Relaxed structures: P63/mmc NbSe2(0001) on R-3m Sb2Te2Se(0001)

13 cells of NbSe2(0001) on 9 of Sb2Te2Se(0001), with [2-750] along [1-210]; the film is strained by +0.8% and +0.8% in the plane and −0.6% along its normal. The learned potential PET-MAD placed the film on the substrate, for up to three pairs of terminations. DFT then relaxed up to 6 Å on each side of the interface, with the rest of the substrate held and the rest of the film rigid, and the same atoms of each slab alone.

The interface (26 Nb, 54 Sb, 79 Se and 54 Te atoms), relaxed in r2SCAN+rVV10:
213
Lattice="12.5972 0 0 -6.2986 10.9095 0 0 0 53.76" pbc="T T F"
Te -2.095 3.635 6.81
Te 2.104 3.635 6.81
Te 6.304 3.635 6.81
Te -4.194 7.272 6.81
Te 0.005 7.272 6.81
Te 4.204 7.272 6.81
Te -6.294 10.908 6.81
Te -2.095 10.908 6.81
Te 2.105 10.908 6.81
Sb 2.103 1.214 8.534
Sb 6.302 1.214 8.534
Sb 10.501 1.214 8.534
Sb 0.004 4.85 8.534
Sb 4.203 4.85 8.534
Sb 8.402 4.85 8.534
Sb -2.096 8.486 8.534
Sb 2.103 8.486 8.534
Sb 6.302 8.486 8.534
Se 0.006 2.427 10.33
Se 4.205 2.427 10.33
Se 8.404 2.427 10.33
Se -2.094 6.063 10.33
Se 2.105 6.063 10.33
Se 6.305 6.063 10.33
Se -4.193 9.7 10.33
Se 0.006 9.7 10.33
Se 4.205 9.7 10.33
Sb 0 0 12.124
Sb 4.199 0 12.124
Sb 8.398 0 12.124
Sb -2.1 3.636 12.124
Sb 2.099 3.636 12.124
Sb 6.299 3.636 12.124
Sb -4.199 7.273 12.124
Sb 0 7.273 12.124
Sb 4.199 7.273 12.124
Te 2.1 1.212 13.858
Te 6.299 1.212 13.858
Te 10.498 1.212 13.858
Te 0 4.849 13.858
Te 4.199 4.849 13.858
Te 8.398 4.849 13.858
Te -2.1 8.485 13.858
Te 2.099 8.485 13.858
Te 6.299 8.485 13.858
Te 0 2.424 16.967
Te 4.199 2.424 16.967
Te 8.398 2.424 16.967
Te -2.1 6.061 16.967
Te 2.1 6.061 16.967
Te 6.299 6.061 16.967
Te -4.199 9.697 16.967
Te 0 9.697 16.967
Te 4.199 9.697 16.967
Sb 0 0 18.702
Sb 4.199 0 18.702
Sb 8.398 0 18.702
Sb -2.099 3.636 18.702
Sb 2.099 3.636 18.702
Sb 6.299 3.636 18.702
Sb -4.199 7.273 18.702
Sb 0 7.273 18.702
Sb 4.199 7.273 18.702
Se 2.1 1.212 20.483
Se 6.299 1.212 20.483
Se 10.498 1.212 20.483
Se 0 4.849 20.483
Se 4.199 4.849 20.483
Se 8.398 4.849 20.483
Se -2.1 8.485 20.483
Se 2.099 8.485 20.483
Se 6.299 8.485 20.483
Sb 0 2.424 22.264
Sb 4.199 2.424 22.264
Sb 8.398 2.424 22.264
Sb -2.1 6.061 22.264
Sb 2.1 6.061 22.264
Sb 6.299 6.061 22.264
Sb -4.199 9.697 22.264
Sb 0 9.697 22.264
Sb 4.199 9.697 22.264
Te 0 0 23.999
Te 4.199 0 23.999
Te 8.398 0 23.999
Te -2.099 3.636 23.999
Te 2.099 3.636 23.999
Te 6.299 3.636 23.999
Te -4.199 7.273 23.999
Te 0 7.273 23.999
Te 4.199 7.273 23.999
Te 2.1 1.212 27.108
Te 6.299 1.212 27.108
Te 10.498 1.212 27.108
Te 0 4.849 27.108
Te 4.199 4.849 27.108
Te 8.398 4.849 27.108
Te -2.1 8.485 27.108
Te 2.099 8.485 27.108
Te 6.299 8.485 27.108
Sb 0 2.424 28.842
Sb 4.199 2.424 28.842
Sb 8.398 2.424 28.842
Sb -2.1 6.061 28.842
Sb 2.1 6.061 28.842
Sb 6.299 6.061 28.842
Sb -4.199 9.697 28.842
Sb 0 9.697 28.842
Sb 4.199 9.697 28.842
Se -0.004 0.007 30.588
Se 8.385 0.013 30.612
Se -2.097 3.64 30.611
Se 2.113 3.642 30.607
Se 6.295 3.638 30.622
Se -0.006 7.272 30.614
Se 4.187 7.283 30.609
Se 8.385 7.261 30.606
Se -2.103 10.902 30.605
Sb 2.082 1.22 32.414
Sb 6.282 1.209 32.406
Sb 10.488 1.207 32.412
Sb -0.01 4.856 32.426
Sb 4.183 4.862 32.41
Sb 8.399 4.857 32.403
Sb -2.105 8.491 32.423
Sb 2.086 8.483 32.427
Sb 6.296 8.496 32.413
Te -0.006 2.415 34.143
Te 4.166 2.442 34.127
Te 8.394 2.405 34.121
Te -2.085 6.055 34.141
Te 2.094 6.081 34.147
Te 6.314 6.089 34.123
Te -4.209 9.708 34.144
Te -0.03 9.688 34.142
Te 4.194 9.693 34.141
Se 10.69 0.428 37.422
Se 1.489 1.244 37.41
Se -0.966 3.792 37.446
Se 0.025 7.132 37.405
Se 3.418 7.949 37.427
Se 6.8 8.796 37.41
Se -2.377 9.644 37.428
Se 4.9 2.071 37.521
Se 8.256 2.959 37.544
Se 2.443 4.584 37.453
Se 5.812 5.422 37.521
Se -3.398 6.298 37.467
Se 1.027 10.495 37.463
Nb 3.379 0.659 39.108
Nb 10.245 2.339 39.122
Nb 0.979 3.166 39.089
Nb 4.346 4.026 39.15
Nb -1.421 5.766 39.094
Nb 1.952 6.575 39.085
Nb 5.365 7.453 39.108
Nb -3.87 8.289 39.096
Nb -0.453 9.074 39.092
Nb 2.983 9.919 39.096
Nb 6.334 10.755 39.078
Nb 6.838 1.49 39.163
Nb 7.778 4.937 39.167
Se -0.947 3.799 40.741
Se 2.403 4.611 40.749
Se 0.034 7.133 40.749
Se 3.411 7.95 40.744
Se 10.707 0.399 40.762
Se 1.466 1.248 40.754
Se 4.867 2.065 40.776
Se 8.285 2.941 40.782
Se 5.809 5.459 40.777
Se -3.348 6.329 40.767
Se 6.813 8.819 40.76
Se -2.375 9.64 40.752
Se 1.029 10.444 40.765
Se 5.372 0.138 43.775
Se 8.763 0.977 43.775
Se -0.442 1.816 43.775
Se 2.949 2.655 43.775
Se 6.341 3.495 43.775
Se 9.732 4.334 43.775
Se 0.527 5.173 43.775
Se 3.918 6.012 43.775
Se 7.31 6.851 43.775
Se -1.896 7.691 43.775
Se 1.496 8.53 43.775
Se 4.887 9.369 43.775
Se -4.318 10.208 43.775
Nb 3.435 0.695 45.414
Nb 6.826 1.535 45.414
Nb 10.218 2.374 45.414
Nb 1.012 3.213 45.414
Nb 4.404 4.052 45.414
Nb 7.795 4.891 45.414
Nb -1.41 5.731 45.414
Nb 1.981 6.57 45.414
Nb 5.373 7.409 45.414
Nb -3.833 8.248 45.414
Nb -0.441 9.087 45.414
Nb 2.95 9.927 45.414
Nb 6.342 10.766 45.414
Se 5.37 0.134 47.071
Se 8.761 0.973 47.071
Se -0.444 1.812 47.071
Se 2.947 2.651 47.071
Se 6.339 3.49 47.071
Se 9.73 4.33 47.071
Se 0.525 5.169 47.071
Se 3.916 6.008 47.071
Se 7.308 6.847 47.071
Se -1.898 7.687 47.071
Se 1.494 8.526 47.071
Se 4.885 9.365 47.071
Se -4.32 10.204 47.071

The strained slab of P63/mmc NbSe2(0001) alone (26 Nb and 52 Se atoms), relaxed in r2SCAN+rVV10:
78
Lattice="12.5972 0 0 -6.2986 10.9095 0 0 0 23.04" pbc="T T F"
Se 10.684 0.413 6.756
Se 1.478 1.252 6.756
Se 4.87 2.091 6.756
Se 8.261 2.931 6.756
Se -0.944 3.77 6.756
Se 2.447 4.609 6.756
Se 5.839 5.448 6.756
Se -3.367 6.287 6.756
Se 0.025 7.127 6.756
Se 3.416 7.966 6.756
Se 6.808 8.805 6.756
Se -2.398 9.644 6.756
Se 0.994 10.483 6.756
Nb 3.417 0.693 8.416
Nb 6.809 1.532 8.416
Nb 10.2 2.371 8.416
Nb 0.995 3.211 8.416
Nb 4.386 4.05 8.416
Nb 7.778 4.889 8.416
Nb -1.428 5.728 8.416
Nb 1.964 6.567 8.416
Nb 5.355 7.407 8.416
Nb -3.85 8.246 8.416
Nb -0.459 9.085 8.416
Nb 2.933 9.924 8.416
Nb 6.324 10.763 8.416
Se 10.685 0.413 10.052
Se 1.479 1.252 10.052
Se 4.871 2.091 10.052
Se 8.262 2.93 10.052
Se -0.943 3.769 10.052
Se 2.448 4.609 10.052
Se 5.84 5.448 10.052
Se -3.366 6.287 10.052
Se 0.026 7.126 10.052
Se 3.417 7.965 10.052
Se 6.809 8.805 10.052
Se -2.397 9.644 10.052
Se 0.995 10.483 10.052
Se 5.342 0.13 12.988
Se 8.734 0.969 12.988
Se -0.472 1.808 12.988
Se 2.92 2.648 12.988
Se 6.311 3.487 12.988
Se 9.703 4.326 12.988
Se 0.497 5.165 12.988
Se 3.889 6.004 12.988
Se 7.28 6.844 12.988
Se -1.925 7.683 12.988
Se 1.466 8.522 12.988
Se 4.858 9.361 12.988
Se -4.348 10.2 12.988
Nb 3.405 0.688 14.627
Nb 6.797 1.527 14.627
Nb 10.188 2.366 14.627
Nb 0.983 3.205 14.627
Nb 4.374 4.044 14.627
Nb 7.766 4.884 14.627
Nb -1.44 5.723 14.627
Nb 1.952 6.562 14.627
Nb 5.343 7.401 14.627
Nb -3.862 8.24 14.627
Nb -0.471 9.08 14.627
Nb 2.921 9.919 14.627
Nb 6.312 10.758 14.627
Se 5.34 0.126 16.284
Se 8.732 0.965 16.284
Se -0.474 1.804 16.284
Se 2.918 2.643 16.284
Se 6.309 3.483 16.284
Se 9.701 4.322 16.284
Se 0.495 5.161 16.284
Se 3.887 6 16.284
Se 7.278 6.84 16.284
Se -1.927 7.679 16.284
Se 1.464 8.518 16.284
Se 4.856 9.357 16.284
Se -4.35 10.196 16.284
